Relaxed surfaces of BaAl2O4 (P63)

Miller indices refer to the conventional cell with roughly a = 10.5 Å, c = 8.8 Å. A slab's termination, or an adsorbate's site, needn't be the most stable one. Unless it was free, the lattice is the bulk crystal's, which may come from another functional.

A (0001) slab (32 Al, 16 Ba and 64 O atoms), relaxed in r2SCAN+rVV10 with the first 56 atoms held:
112
Lattice="10.4223 0 0 -5.2112 9.026 0 0 0 31.6453" pbc="T T F"
Al -0.107 2.956 12.298
Al 5.211 3.009 12.277
Al 2.705 7.456 12.298
Al -2.598 7.641 12.298
O 8.568 0.034 12.542
O 0.956 1.589 12.542
O 6.109 7.404 12.542
O 0.703 4.486 12.632
O -1.678 6.174 12.632
O 0.975 7.392 12.632
O 6.129 1.61 12.758
O 3.541 2.913 12.758
O 5.964 4.503 12.758
O 3.275 0.001 13.148
O 8.784 2.836 13.148
Al 0 6.017 13.132
O 3.575 6.189 13.148
Al 7.781 1.399 13.289
Al 2.532 1.588 13.289
Al 5.321 6.039 13.289
Ba 0 0 14.864
O 0 6.017 14.893
O 7.657 0.98 14.981
O 2.231 1.905 14.981
Ba -2.527 4.527 14.991
Ba 2.554 4.574 14.991
O 5.745 6.141 14.981
Ba -0.027 8.951 14.991
Al 7.809 1.385 16.675
Al 2.506 1.57 16.675
Al 0 6.017 16.654
Al 5.318 6.07 16.675
O -0.898 1.622 16.919
O 4.255 7.437 16.919
O -3.357 8.992 16.919
O 4.236 1.634 17.009
O 6.889 2.852 17.009
O 4.508 4.54 17.009
O -0.753 4.523 17.134
O 1.671 6.113 17.134
O -0.918 7.416 17.134
O 1.636 2.837 17.525
Al 5.211 3.009 17.509
O -3.572 6.19 17.525
O 1.936 9.025 17.525
Al -0.11 2.987 17.666
Al 2.679 7.438 17.666
Al -2.57 7.627 17.666
Ba 0 0 19.241
O 5.211 3.009 19.27
Ba 5.238 0.075 19.368
O -0.534 2.885 19.358
Ba 2.657 4.452 19.368
Ba 7.738 4.499 19.368
O 2.98 7.121 19.358
O -2.446 8.046 19.358
Al 2.545 1.507 8.243
Al 7.845 1.451 8.243
O -0.91 1.615 8.165
Al 5.243 6.069 8.243
O 4.268 7.43 8.165
O -3.358 9.007 8.165
Al 0 6.017 8.282
O 4.217 1.653 8.359
O 6.882 2.825 8.359
O 4.534 4.547 8.359
O -0.755 4.532 8.464
O 1.664 6.106 8.464
O -0.909 7.414 8.464
O 1.602 2.807 8.782
Al 5.211 3.009 8.778
O -3.581 6.236 8.782
O 1.98 9.01 8.782
Al -0.134 2.976 8.896
Al 2.701 7.422 8.896
Al -2.566 7.654 8.896
Ba 0 0 10.476
O 5.211 3.009 10.537
Ba 5.233 0.084 10.601
O -0.552 2.852 10.604
Ba 2.667 4.452 10.601
Ba 7.733 4.49 10.601
O 3.017 7.122 10.604
O -2.465 8.078 10.604
Al -0.105 2.927 21.047
Al 2.729 7.472 21.047
Al -2.624 7.653 21.047
Al 5.211 3.009 21.055
O 8.585 0.064 21.25
O 0.974 1.559 21.25
O 6.074 7.403 21.25
O 0.707 4.478 21.35
O -1.686 6.174 21.35
O 0.979 7.399 21.35
O 6.15 1.618 21.559
O 3.538 2.89 21.559
O 5.946 4.517 21.559
Al 0 6.017 21.869
O -1.611 2.842 21.957
O 3.555 6.21 21.957
O -1.944 9 21.957
Al 7.81 1.389 22.135
Al 2.508 1.568 22.135
Al 5.315 6.07 22.135
Ba 0 0 23.451
Ba 2.289 4.448 23.572
Ba -2.504 4.82 23.572
O 0 6.017 23.621
Ba 0.215 8.785 23.572
O 7.748 0.78 23.766
O 2.012 1.926 23.766
O 5.873 6.32 23.766

A (10-10) slab (32 Al, 16 Ba and 64 O atoms), relaxed in r2SCAN+rVV10 with the first 64 atoms held:
112
Lattice="8.7539 0 0 0 10.4223 0 0 0 33.9194" pbc="T T F"
O 2.092 0.703 12.419
Ba 0.074 2.657 12.386
O 2.217 5.964 12.437
Ba 0.074 7.738 12.433
Ba 4.451 2.554 12.508
O 6.469 4.508 12.474
Ba 4.451 7.895 12.46
O 6.594 9.67 12.457
Al 2.592 0 13.951
O 4.353 0 13.951
Al 6.114 0 13.951
O 6.594 1.671 14.047
Al 2.749 5.321 13.973
Al 6.134 5.318 14.004
O 2.608 3.575 14.123
O 4.441 5.745 14.075
O 6.985 6.85 14.124
O 2.092 8.744 14.108
O 0.064 2.98 15.055
O 2.092 0.975 15.326
O 2.002 6.109 15.337
Al 1.758 2.705 15.389
Al 7.126 2.679 15.371
O 6.379 4.255 15.371
O 6.594 9.504 15.35
Al 1.758 7.824 15.575
Al 7.126 7.853 15.561
O 0.064 7.977 15.98
O 6.379 7.065 16.926
Ba 4.451 10.395 16.885
Ba 0.074 0.027 17.034
O 6.985 1.936 16.958
O 2.002 3.357 16.993
Ba 4.324 5.211 16.96
Ba 8.701 5.211 16.96
O 2.608 8.486 16.961
O 4.441 2.446 17.939
Al 6.134 2.598 18.345
Al 2.749 2.57 18.358
O 2.002 6.167 18.548
Al 2.749 7.743 18.548
Al 6.134 7.717 18.53
O 2.217 0.918 18.569
O 6.379 4.313 18.582
O 6.469 9.447 18.594
O 4.441 7.442 18.865
O 6.469 1.678 19.812
O 2.608 3.572 19.795
O 0.064 4.677 19.844
O 6.985 6.847 19.797
Al 1.758 5.104 19.915
Al 7.126 5.102 19.947
O 2.217 8.752 19.873
Al 1.737 0 19.968
Al 6.969 0 19.968
O 8.73 0 19.968
O 2.092 5.914 21.445
Ba 0.074 7.868 21.412
O 2.217 0.753 21.463
Ba 0.074 2.527 21.459
Ba 4.451 2.684 21.486
O 6.594 4.459 21.483
Ba 4.451 7.766 21.534
O 6.469 9.719 21.5
O 6.39 1.798 7.91
Ba 4.767 0.138 7.954
Ba 8.442 5.282 8.045
O 7.22 7.158 8.103
O 4.37 7.831 8.552
Al 6.056 7.735 9.217
Al 6.227 2.547 9.433
O 2.07 6.155 9.448
Al 2.968 7.591 9.443
O 2.202 0.886 9.49
O 6.776 4.186 9.588
O 6.178 9.43 9.707
Al 2.792 2.428 9.807
O 4.454 2.533 9.787
O 1.958 3.599 10.694
O 6.049 6.776 10.73
O 2.566 8.73 10.663
O 6.82 1.637 10.849
Al 1.725 10.285 10.849
Al 1.617 5.31 10.917
Al 6.886 5.253 10.949
O 0.048 9.953 10.928
Al 7.096 10.318 10.89
O 8.645 5.486 11.028
O 4.268 4.936 22.892
Al 2.719 0.104 23.029
O 4.425 0.47 22.991
Al 5.994 5.112 23.002
Al 2.509 5.169 22.971
Al 6.102 0.137 23.07
O 2.443 8.785 23.07
O 1.672 3.647 23.189
O 6.335 6.823 23.226
O 6.943 1.692 23.256
O 0.077 7.889 24.133
Al 7.169 7.994 24.112
O 1.801 0.992 24.212
O 2.4 6.236 24.331
O 6.579 9.536 24.43
Al 7.345 2.831 24.477
O 6.446 4.268 24.471
Al 1.851 7.875 24.486
Al 1.68 2.688 24.702
O 8.747 2.591 25.368
O 2.843 3.264 25.817
Ba 4.065 5.141 25.874
O 2.013 8.624 26.009
Ba 0.39 10.285 25.965

A (0001) slab (32 Al, 16 Ba and 64 O atoms), relaxed in r2SCAN+rVV10 with the first 56 atoms held:
112
Lattice="10.4223 0 0 -5.2112 9.026 0 0 0 31.7326" pbc="T T F"
Ba 0 0 12.277
O 0 6.017 12.306
O 7.657 0.98 12.394
O 2.231 1.905 12.394
Ba -2.527 4.527 12.404
Ba 2.554 4.574 12.404
O 5.745 6.141 12.394
Ba -0.027 8.951 12.404
Al 7.809 1.385 14.087
Al 2.506 1.57 14.087
Al 0 6.017 14.067
Al 5.318 6.07 14.087
O -0.898 1.622 14.332
O 4.255 7.437 14.332
O -3.357 8.992 14.332
O 4.236 1.634 14.422
O 6.889 2.852 14.422
O 4.508 4.54 14.422
O -0.753 4.523 14.547
O 1.671 6.113 14.547
O -0.918 7.416 14.547
O 1.636 2.837 14.938
Al 5.211 3.009 14.922
O -3.572 6.19 14.938
O 1.936 9.025 14.938
Al -0.11 2.987 15.079
Al 2.679 7.438 15.079
Al -2.57 7.627 15.079
Ba 0 0 16.654
O 5.211 3.009 16.682
Ba 5.238 0.075 16.781
O -0.534 2.885 16.771
Ba 2.657 4.452 16.781
Ba 7.738 4.499 16.781
O 2.98 7.121 16.771
O -2.446 8.046 16.771
Al 5.211 3.009 18.444
Al -0.107 2.956 18.464
Al 2.705 7.456 18.464
Al -2.598 7.641 18.464
O 8.568 0.034 18.709
O 0.956 1.589 18.709
O 6.109 7.404 18.709
O 0.703 4.486 18.799
O -1.678 6.174 18.799
O 0.975 7.392 18.799
O 6.129 1.61 18.924
O 3.541 2.913 18.924
O 5.964 4.503 18.924
O 3.275 0.001 19.315
O 8.784 2.836 19.315
Al 0 6.017 19.299
O 3.575 6.189 19.315
Al 7.781 1.399 19.456
Al 2.532 1.588 19.456
Al 5.321 6.039 19.456
O -0.621 2.826 7.943
O 3.074 7.075 7.943
O -2.453 8.151 7.943
Ba 0 0 8.01
O 5.211 3.009 7.955
Ba 5.057 0.152 8.198
Ba 7.762 4.303 8.198
Ba 2.814 4.571 8.198
Al -0.122 2.945 9.606
Al 2.722 7.448 9.606
Al -2.6 7.659 9.606
Al 5.211 3.009 9.697
O 8.571 0.027 9.958
O 0.949 1.59 9.958
O 0.695 4.481 10.002
O -1.678 6.184 10.002
O 0.983 7.387 10.002
O 6.114 7.409 9.958
O 6.107 1.596 10.225
O 3.54 2.939 10.225
O 5.987 4.491 10.225
O 3.301 0.015 10.515
O 8.759 2.851 10.515
Al 0 6.017 10.525
O 3.574 6.16 10.515
Al 7.78 1.394 10.704
Al 2.528 1.592 10.704
Al 5.326 6.041 10.704
Ba 0 0 21.012
O 7.704 0.905 21.137
O 2.143 1.901 21.137
O 0 6.017 21.056
O 5.786 6.22 21.137
Ba -2.503 4.572 21.153
Ba 2.503 4.572 21.153
Ba 0 8.908 21.153
Al 7.813 1.386 22.828
Al 2.505 1.567 22.828
Al 0 6.017 22.832
Al 5.316 6.073 22.828
O 4.243 1.648 22.983
O 6.874 2.851 22.983
O 4.516 4.527 22.983
O -0.916 1.657 23.082
O 4.234 7.404 23.082
O -3.318 8.991 23.082
Al 5.211 3.009 23.196
O -0.681 4.487 23.241
O 1.666 6.193 23.241
O -0.985 7.372 23.241
Al 0.024 2.982 23.517
Al -2.641 7.514 23.517
Al 2.617 7.556 23.517
O 7.125 0.046 23.683
O 1.689 2.832 23.683
O 6.82 6.148 23.683

A (10-11) slab (32 Al, 16 Ba and 64 O atoms), relaxed in r2SCAN+rVV10 with the first 43 atoms held:
112
Lattice="10.4223 0 0 5.2112 12.5737 0 0 0 28.2659" pbc="T T F"
O 9.466 6.348 12
O 8.752 0.203 12.163
O 4.293 6.483 12.169
Al 13.064 7.004 12.404
O 3.572 0.419 12.497
Al 7.89 6.868 12.536
Ba 2.684 2.916 12.643
Ba 7.766 2.95 12.61
Ba 10.422 9.105 12.561
Ba 5.238 9.247 12.6
Al 5.211 5.144 12.798
Al 10.529 5.196 12.776
O 11.378 11.676 12.93
O 6.882 5.547 13.077
O 6.129 11.841 13.07
O 12.061 5.875 13.303
O 13.188 8.483 13.327
Al 12.954 12.196 13.466
Al 7.781 12.059 13.599
O 8.191 7.819 13.972
O 8.568 10.56 14.013
O 9.719 4.331 14.082
O 4.459 4.406 14.184
O 7.442 1.028 14.461
O 13.697 10.959 14.47
Al 13.035 9.371 14.825
Al 7.916 9.238 14.954
O 2.446 0.363 15.105
O 6.186 9.426 15.239
O 11.32 9.371 15.166
O 1.678 3.119 15.257
Al 10.422 3.579 15.507
O 6.847 3.468 15.638
Al 5.102 3.673 15.635
Ba 10.422 12.152 15.703
Ba 2.527 5.944 15.804
Ba 7.868 5.91 15.837
Ba 5.184 12.187 15.846
Al 7.717 1.966 15.909
Al 2.598 1.833 16.038
O 4.313 2.174 16.049
O 9.447 2.245 16.105
O 13.955 8.551 16.086
O 12.909 7.836 8.323
O 9.968 11.566 8.306
O 2.82 5.034 8.391
O 11.287 2.937 8.788
O 6.634 8.91 8.778
Ba 12.171 12.507 8.841
Al 2.457 3.502 8.868
Ba 4.585 6.554 9.013
O 6.193 3.604 9.091
O 7.789 6.147 9.133
Ba 10.994 6.325 9.063
Al 7.632 4.467 9.412
O 9.433 8.601 9.393
Al 10.132 10.221 9.411
Ba 2.722 0.039 9.565
Al 7.842 7.901 9.637
Al 5.512 9.868 9.589
O 3.553 2.513 9.729
Al 12.865 8.76 9.757
O 11.879 10.186 9.757
O 8.783 3.397 10.09
O 4.133 9.09 10.167
Al 5.209 2.753 10.275
Al 10.48 2.943 10.342
O 5.642 11.39 10.344
O 5.715 1.104 10.743
O 12.28 7.571 10.949
O 9.547 11.027 10.891
O 11.023 1.482 11.136
O 7.209 7.922 11.29
O 11.107 4.175 11.418
O 5.246 3.754 11.692
Al 5.211 12.543 11.723
Al 10.258 12.37 11.803
O 8.789 9.082 16.492
O 10.529 4.946 16.633
Al 5.197 8.773 16.607
Al 10.543 9.054 16.663
O 4.661 4.904 16.841
O 7.195 0.997 17.239
O 6.01 7.371 17.34
O 1.94 1.229 17.579
O 10.846 7.561 17.561
O 11.316 10.384 17.553
O 4.786 9.971 17.905
Al 10.441 5.919 18.072
Al 5.247 5.961 18.104
O 9.477 12.232 18.29
O 8.829 5.586 18.675
Al 2.67 0.103 18.793
Al 7.919 0.865 18.822
Al 5.268 11.291 18.847
O 9.547 0.12 18.928
O 3.832 6.57 18.993
Ba 12.751 8.834 18.988
Al 10.779 11.3 19.023
Al 7.799 4.271 19.059
O 6.216 4.866 19.08
Ba 8.321 8.922 19.098
O 6.933 11.205 19.072
Ba 4.907 2.209 19.314
O 11.589 5.557 19.313
O 8.108 2.617 19.367
Al 2.821 5.325 19.579
Ba 11.323 2.567 19.664
O 11.957 12.449 19.662
O 10.386 9.866 19.944
O 3.208 3.825 20.133
O 2.695 1.084 20.188

A (10-12) slab (48 Al, 24 Ba and 96 O atoms), relaxed in r2SCAN+rVV10 with the first 63 atoms held:
168
Lattice="10.4223 0 0 0 20.0625 0 0 0 27.6029" pbc="T T F"
O 1.854 4.663 11.612
Al 2.57 16.309 11.659
Ba 7.738 9.81 11.838
Ba 2.684 19.866 11.826
Ba 7.766 19.909 11.806
Ba 2.657 9.768 11.859
Al 7.824 13.371 11.982
O 7.147 4.956 12.144
Al 2.705 13.205 12.063
O 8.486 14.99 12.142
O 9.466 3.264 12.291
O 6.109 13.265 12.306
O 5.211 8.426 12.4
O 0.975 13.294 12.392
O 4.293 3.339 12.494
O 9.888 8.353 12.534
Al 0.107 1.927 12.667
Al 5.211 1.87 12.672
Al 2.642 3.761 12.88
O 8.744 12.198 12.923
Al 7.89 3.59 12.963
O 7.442 17.503 12.961
O 6.882 2.166 13.063
O 1.639 2.406 13.38
Al 0 12.275 13.441
O 3.575 12.436 13.381
O 2.446 16.67 13.365
O 9.719 0.696 13.636
Al 5.321 12.363 13.573
Ba 0 5.706 13.687
O 0.703 10.679 13.66
Ba 5.211 15.738 13.687
O 4.459 0.735 13.756
Ba 5.238 5.829 13.769
O 5.964 10.749 13.765
Ba 10.395 15.726 13.834
Al 5.211 9.194 13.985
Al 10.315 9.156 14.026
O 2.765 4.876 14.22
O 1.678 19.24 14.373
O 3.541 9.318 14.459
O 8.191 4.043 14.624
Al 7.717 17.94 14.631
Al 2.598 17.774 14.712
O 0.956 8.032 14.843
O 8.784 9.419 14.844
O 4.313 18.094 14.828
O 6.847 19.451 14.843
Al 0 19.599 14.754
O 9.447 18.144 14.904
Al 5.102 19.648 14.905
O 6.129 8.145 15.027
O 0 13.043 15.025
O 5.745 13.193 15.051
O 8.568 6.633 15.521
Al 2.532 8.358 15.515
Al 7.781 8.187 15.598
O 7.065 16.604 15.551
Ba 2.554 11.787 15.744
Ba 7.868 1.646 15.797
Ba 2.527 1.689 15.777
Ba 7.895 11.745 15.765
Al 2.613 5.25 15.92
O 0.95 0.802 8.16
Ba 7.666 17.467 8.191
Ba 2.464 17.599 8.238
O 9.5 11.512 8.342
Al 2.566 1.23 8.442
O 4.402 11.567 8.369
O 4.922 16.659 8.426
O 10.219 16.597 8.476
O 2.385 13.629 8.585
O 6.187 1.684 8.755
O 2.924 2.797 8.771
O 3.694 20.032 8.787
Al 0.108 10.259 8.929
O 1.726 10.627 8.895
Al 2.796 11.998 8.989
O 2.42 5.557 9.126
Al 5.186 10.245 9.058
Al 8.034 11.734 9.139
Al 7.663 2.366 9.268
O 6.859 10.547 9.292
Al 5.273 0.399 9.521
O 8.822 1.115 9.507
Ba 0.591 3.977 9.498
Al 0.064 0.516 9.644
O 7.784 4.047 9.551
Ba 4.66 4.243 9.64
Ba 0.248 14.134 9.624
Ba 4.937 14.096 9.659
O 6.07 18.879 9.729
O 4.575 8.9 9.837
O 9.777 9.121 9.919
Al 5.144 17.375 10.005
O 0.548 18.928 10.005
Al 10.309 17.336 10.063
O 6.683 6.887 10.243
O 7.975 13.036 10.207
O 8.644 17.466 10.544
Al 7.796 5.576 10.618
Al 2.458 6.127 10.737
O 9.445 6.195 10.681
O 3.108 12.116 10.739
Al 5.207 7.582 10.835
O 6.167 16.209 10.839
O 3.547 17.497 10.761
Al 10.254 7.723 10.93
O 0.937 16.316 11.029
O 0.667 1.327 11.073
O 1.548 7.557 11.086
O 5.124 0.927 11.176
O 4.121 6.291 11.257
O 3.348 14.765 11.593
Al 7.706 16.464 11.618
Al 7.889 5.088 15.969
O 1.898 16.824 16.011
O 3.254 6.859 16.073
O 4.187 15.141 16.086
O 0.128 0.392 16.288
O 6.161 5.096 16.312
O 0.924 5.052 16.362
O 4.613 0.289 16.455
Al 5.371 13.974 16.609
Al 10.419 13.703 16.674
O 1.678 13.967 16.801
O 9.402 15.119 16.764
Al 2.629 15.39 16.825
O 3.553 4.109 16.929
O 2.185 9.404 16.909
Al 7.857 15.943 16.986
O 8.672 4.248 17.319
Al 5.258 4.057 17.397
O 7.624 8.514 17.368
O 4.707 12.565 17.464
O 6.639 14.781 17.493
O 6.006 2.446 17.595
Al 10.42 4.212 17.612
O 10.025 12.231 17.623
Ba 4.88 17.285 17.827
Al 10.412 0.916 17.938
O 0.526 2.575 17.854
Ba 5.054 7.27 17.891
Ba 0.406 7.375 17.863
Al 5.145 0.926 17.976
O 8.03 17.506 18.03
O 8.737 0.519 18.33
Al 5.32 11.274 18.326
Al 7.744 19.169 18.323
Al 8.04 9.766 18.412
O 7.023 11.111 18.441
O 2.808 15.975 18.428
Ba 0.923 17.423 18.401
Al 2.777 9.425 18.607
O 4.503 9.839 18.64
Al 0.298 11.067 18.653
O 6.18 19.752 18.653
O 3.704 1.446 18.913
O 5.395 4.724 19.021
O 2.674 7.739 19.023
O 9.615 9.781 19.007
O 1.001 0.16 19.124
O 0.345 5.065 19.089
Al 2.694 0.083 19.214
O 1.844 10.776 19.224
O 3.246 18.596 19.202
Ba 7.587 3.46 19.419
Ba 2.641 4.094 19.419
